Relaxed surfaces of Ga2AsP (P-4m2)

Miller indices refer to the conventional cell with roughly a = 3.9 Å, c = 5.6 Å. A slab's termination, or an adsorbate's site, needn't be the most stable one. Unless it was free, the lattice is the bulk crystal's, which may come from another functional.

A (001) slab (6 As, 12 Ga and 6 P atoms), relaxed in r2SCAN+rVV10 with the first 10 atoms held:
24
Lattice="5.5386 0 0 0 5.5386 0 0 0 30.5623" pbc="T T F"
Ga 1.385 1.385 12.511
Ga 4.154 4.154 12.511
P 2.769 0 13.849
P 0 2.769 13.849
Ga 4.154 1.385 15.187
Ga 1.385 4.154 15.187
As 0 0 16.619
As 2.769 2.769 16.619
Ga 1.385 1.385 18.052
Ga 4.154 4.154 18.052
Ga 4.154 4.154 8.023
P 2.612 0.157 8.193
P 0.157 2.612 8.193
Ga 4.154 1.385 9.623
Ga 1.385 4.154 9.623
As 0.002 0.002 11.079
As 2.767 2.767 11.079
P 2.767 0.002 19.388
P 0.002 2.767 19.388
Ga 4.154 1.385 20.746
Ga 1.385 4.154 20.746
As 2.989 2.989 22.283
As 5.319 5.319 22.283
Ga 1.385 1.385 22.448
